Relaxed structures: amorphous Al0.5La0.5O1.09N0.27 on 4H-SiC

The learned potential PET-MAD made the insulator by melting and quenching. DFT then relaxed each cell, the stacks only partly.

A periodic stack with two interfaces, and hydrogen caps where the channel is cut (Al21C120H24La21N14O54Si120), relaxed in r2SCAN:
374
Lattice="9.2284 5.328 0 -9.2284 5.328 0 0 0 46.4189" pbc="T T T"
Si -6.16 5.296 0.029
Si -0.018 5.284 0.023
Si -4.637 7.961 0.039
Si 1.539 7.952 0.014
Si 4.615 7.973 0.025
Si -1.572 2.615 0.086
Si 3.064 5.263 0.132
C -0.013 1.748 0.645
C -4.616 4.417 0.606
C -1.56 4.417 0.626
C -6.18 7.087 0.62
C -3.085 7.08 0.607
C -0.019 7.081 0.566
C 6.123 7.071 0.638
C 1.527 9.729 0.61
C -1.531 9.769 0.571
C 1.513 4.416 0.67
C 4.621 4.411 0.666
C 3.077 7.078 0.653
Si 0.001 1.767 2.515
Si 3.07 1.774 2.512
Si -4.612 4.437 2.505
Si -1.543 4.44 2.512
Si 1.529 4.431 2.538
Si 4.622 4.433 2.535
Si 7.694 4.442 2.482
Si -3.075 7.097 2.493
Si -0.008 7.101 2.494
Si 3.077 7.104 2.534
Si 6.147 7.094 2.528
Si 1.532 9.76 2.504
C -1.538 0.888 3.142
C 1.538 0.888 3.142
C -6.152 3.552 3.142
C -3.076 3.552 3.142
C 0 3.552 3.142
C 3.076 3.552 3.142
C 6.152 3.552 3.142
C -4.614 6.216 3.142
C -1.538 6.216 3.142
C 1.538 6.216 3.142
C 4.614 6.216 3.142
C 0 8.88 3.142
Si -1.538 0.888 5.036
Si 1.538 0.888 5.036
Si -6.152 3.552 5.036
Si -3.076 3.552 5.036
Si 0 3.552 5.036
Si 3.076 3.552 5.036
Si 6.152 3.552 5.036
Si -4.614 6.216 5.036
Si -1.538 6.216 5.036
Si 1.538 6.216 5.036
Si 4.614 6.216 5.036
Si 0 8.88 5.036
C -3.076 1.776 5.666
C 0 1.776 5.666
C 3.076 1.776 5.666
C -7.69 4.44 5.666
C -4.614 4.44 5.666
C -1.538 4.44 5.666
C 1.538 4.44 5.666
C 4.614 4.44 5.666
C 7.69 4.44 5.666
C -3.076 7.104 5.666
C 0 7.104 5.666
C 3.076 7.104 5.666
Si -3.076 1.776 7.554
Si 0 1.776 7.554
Si 3.076 1.776 7.554
Si -7.69 4.44 7.554
Si -4.614 4.44 7.554
Si -1.538 4.44 7.554
Si 1.538 4.44 7.554
Si 4.614 4.44 7.554
Si 7.69 4.44 7.554
Si -3.076 7.104 7.554
Si 0 7.104 7.554
Si 3.076 7.104 7.554
C 0 0 8.178
C -4.614 2.664 8.178
C -1.538 2.664 8.178
C 1.538 2.664 8.178
C 4.614 2.664 8.178
C -6.152 5.328 8.178
C -3.076 5.328 8.178
C 0 5.328 8.178
C 3.076 5.328 8.178
C 6.152 5.328 8.178
C -1.538 7.992 8.178
C 1.538 7.992 8.178
Si 0 0 10.071
Si -4.614 2.664 10.071
Si -1.538 2.664 10.071
Si 1.538 2.664 10.071
Si 4.614 2.664 10.071
Si -6.152 5.328 10.071
Si -3.076 5.328 10.071
Si 0 5.328 10.071
Si 3.076 5.328 10.071
Si 6.152 5.328 10.071
Si -1.538 7.992 10.071
Si 1.538 7.992 10.071
C -3.076 1.776 10.702
C 0 1.776 10.702
C 3.076 1.776 10.702
C -7.69 4.44 10.702
C -4.614 4.44 10.702
C -1.538 4.44 10.702
C 1.538 4.44 10.702
C 4.614 4.44 10.702
C 7.69 4.44 10.702
C -3.076 7.104 10.702
C 0 7.104 10.702
C 3.076 7.104 10.702
H -3.076 1.776 11.772
H 0 1.776 11.772
H 3.076 1.776 11.772
H -7.69 4.44 11.772
H -4.614 4.44 11.772
H -1.538 4.44 11.772
H 1.538 4.44 11.772
H 4.614 4.44 11.772
H 7.69 4.44 11.772
H -3.076 7.104 11.772
H 0 7.104 11.772
H 3.076 7.104 11.772
H -3.076 1.776 15.632
H 0 1.776 15.632
H 3.076 1.776 15.632
H -7.69 4.44 15.632
H -4.614 4.44 15.632
H -1.538 4.44 15.632
H 1.538 4.44 15.632
H 4.614 4.44 15.632
H 7.69 4.44 15.632
H -3.076 7.104 15.632
H 0 7.104 15.632
H 3.076 7.104 15.632
C -3.076 1.776 16.702
C 0 1.776 16.702
C 3.076 1.776 16.702
C -7.69 4.44 16.702
C -4.614 4.44 16.702
C -1.538 4.44 16.702
C 1.538 4.44 16.702
C 4.614 4.44 16.702
C 7.69 4.44 16.702
C -3.076 7.104 16.702
C 0 7.104 16.702
C 3.076 7.104 16.702
Si 0 0 17.333
Si -4.614 2.664 17.333
Si -1.538 2.664 17.333
Si 1.538 2.664 17.333
Si 4.614 2.664 17.333
Si -6.152 5.328 17.333
Si -3.076 5.328 17.333
Si 0 5.328 17.333
Si 3.076 5.328 17.333
Si 6.152 5.328 17.333
Si -1.538 7.992 17.333
Si 1.538 7.992 17.333
C 0 0 19.227
C -4.614 2.664 19.227
C -1.538 2.664 19.227
C 1.538 2.664 19.227
C 4.614 2.664 19.227
C -6.152 5.328 19.227
C -3.076 5.328 19.227
C 0 5.328 19.227
C 3.076 5.328 19.227
C 6.152 5.328 19.227
C -1.538 7.992 19.227
C 1.538 7.992 19.227
Si -3.076 1.776 19.85
Si 0 1.776 19.85
Si 3.076 1.776 19.85
Si -7.69 4.44 19.85
Si -4.614 4.44 19.85
Si -1.538 4.44 19.85
Si 1.538 4.44 19.85
Si 4.614 4.44 19.85
Si 7.69 4.44 19.85
Si -3.076 7.104 19.85
Si 0 7.104 19.85
Si 3.076 7.104 19.85
C -3.076 1.776 21.738
C 0 1.776 21.738
C 3.076 1.776 21.738
C -7.69 4.44 21.738
C -4.614 4.44 21.738
C -1.538 4.44 21.738
C 1.538 4.44 21.738
C 4.614 4.44 21.738
C 7.69 4.44 21.738
C -3.076 7.104 21.738
C 0 7.104 21.738
C 3.076 7.104 21.738
Si -1.538 0.888 22.369
Si 1.538 0.888 22.369
Si -6.152 3.552 22.369
Si -3.076 3.552 22.369
Si 0 3.552 22.369
Si 3.076 3.552 22.369
Si 6.152 3.552 22.369
Si -4.614 6.216 22.369
Si -1.538 6.216 22.369
Si 1.538 6.216 22.369
Si 4.614 6.216 22.369
Si 0 8.88 22.369
C -1.538 0.888 24.262
C 1.538 0.888 24.262
C -6.152 3.552 24.262
C -3.076 3.552 24.262
C 0 3.552 24.262
C 3.076 3.552 24.262
C 6.152 3.552 24.262
C -4.614 6.216 24.262
C -1.538 6.216 24.262
C 1.538 6.216 24.262
C 4.614 6.216 24.262
C 0 8.88 24.262
Si -3.062 1.778 24.823
Si 3.066 7.101 24.838
Si 0.006 1.78 24.942
Si 3.077 1.78 24.945
Si -7.691 4.447 24.898
Si 1.539 4.425 24.91
Si 4.608 4.434 24.887
Si 7.695 4.442 24.89
Si -4.611 4.453 24.854
Si -1.525 4.451 24.913
Si -3.069 7.109 24.905
Si -0.006 7.108 24.903
C -3.054 1.815 26.709
C 7.7 4.477 26.746
C 1.55 4.427 26.787
C -7.665 4.459 26.77
C -4.594 4.467 26.785
C -1.514 4.476 26.799
C 4.608 4.471 26.754
C -3.063 7.126 26.781
C 0.011 7.121 26.788
C 3.068 7.121 26.762
C 0.007 1.786 26.867
C -6.12 7.117 26.877
Si -4.603 2.678 26.97
Si 6.151 5.383 27.315
Si 4.666 2.712 27.445
Si 0.039 5.34 27.43
Si 3.069 5.332 27.397
Si -3.041 5.37 27.445
Si -1.536 8.034 27.426
Si 1.533 8.033 27.377
Si 0.019 10.642 27.449
Si -1.545 2.71 27.457
Si 1.56 2.666 27.542
Si -6.142 5.324 27.495
O 6.098 5.516 28.917
O -1.75 2.776 29.044
O 2.922 5.507 29.005
O 1.495 7.956 29.049
O 4.888 2.956 29.074
O -6.066 5.149 29.096
O -3.154 5.358 29.051
O 0.19 5.355 29.076
N -1.572 8.206 29.117
O 0.163 10.399 29.064
O 1.582 2.649 29.188
Al 6.327 4.005 29.712
Al 1.51 6.329 29.969
Al -0.032 8.757 29.967
La -4.297 3.593 30.376
La -0.288 3.463 30.704
La 3.56 3.845 30.94
La -7.526 5.828 30.944
La -2.406 6.616 30.966
O 0.182 7.115 30.977
O 2.427 5.855 31.407
N 6.152 4.118 31.494
O -2.381 4.339 31.571
N -0.069 9.598 31.681
O -1.026 1.52 31.768
O -5.938 4.42 31.838
Al 7.578 5.196 32.143
O 1.805 2.66 32.171
O 5.155 7.579 32.195
O -4.277 6.902 32.287
Al 0.155 8.007 32.519
O 0.156 4.502 33.229
La 3.509 6.721 33.34
O -1.26 7.215 33.281
La -2.162 2.709 33.43
O 3.538 4.366 33.35
Al 1.797 3.804 33.553
O 1.401 7.71 33.688
La -5.021 5.203 33.85
La -3.559 8.532 33.828
O 6.895 5.499 33.889
Al -0.738 5.733 34.129
O -2.295 5.08 34.614
O -5.037 7.077 35.079
N -4.16 3.155 35.323
O 1.862 3.984 35.317
Al 1.219 8.053 35.406
O -6.914 4.209 35.523
O 0.185 6.246 35.598
O -1.496 2.637 35.866
Al -2.686 4.046 36.027
O -0.179 8.838 36.166
La 6.439 5.925 36.337
Al -5.639 3.346 36.374
Al 1.621 5.451 36.362
O 5.781 3.709 36.539
N 2.678 6.979 36.49
La 3.409 2.873 36.88
La -1.629 7.218 37.133
N -2.315 4.895 37.586
La -0.21 3.074 37.758
N 1.597 4.504 37.881
La 0.862 9.86 37.904
O 1.663 1.469 37.998
N -5.821 3.77 38.219
O 7.888 6.055 38.249
Al 3.425 7.226 38.376
O 5.29 6.96 38.597
N -0.551 8.031 39.041
La -3.746 4.329 39.303
Al -2.378 1.406 39.503
N 3.883 3.519 39.549
Al 2.39 4.647 39.5
N 2.464 6.519 39.8
O -1.565 3.022 39.945
La -6.466 6.85 40.139
Al 0.569 7.082 40.133
La -3.195 8.734 40.284
O 1.323 3.661 40.648
O -4.161 6.29 40.632
Al -0.386 3.991 40.994
O 6.587 5.861 40.992
O -0.358 5.779 41.065
Al 2.991 7.483 41.332
O -4.795 3.225 41.635
O 1.278 8.006 41.595
O -0.88 3.365 42.544
O 5.455 3.524 42.487
N -6.629 6.636 42.472
O 3.328 6.322 42.627
La -2.979 1.76 42.895
La -4.628 5.406 42.942
La 3.061 3.689 42.991
La -0.142 7.049 43.259
Al -7.571 6.266 44.004
Al -0.241 3.435 44.149
Al 6.078 3.547 44.103
Al 3.147 6.89 44.251
N -1.643 8.056 44.62
N 1.38 2.687 44.666
O 6.077 5.249 44.73
O -3.143 5.255 44.714
O -8.987 5.42 44.703
O 4.615 2.755 44.807
O -0.039 5.116 44.767
O -6.231 5.352 44.815
O 1.683 7.746 44.764
O 4.544 7.826 44.769
O -1.603 2.579 44.863
O 3.046 5.279 44.915
Si -9.21 5.322 46.33
Si -3.088 5.309 46.33
Si -1.566 7.987 46.322
Si 1.501 2.66 46.401
Si 6.141 5.311 46.409
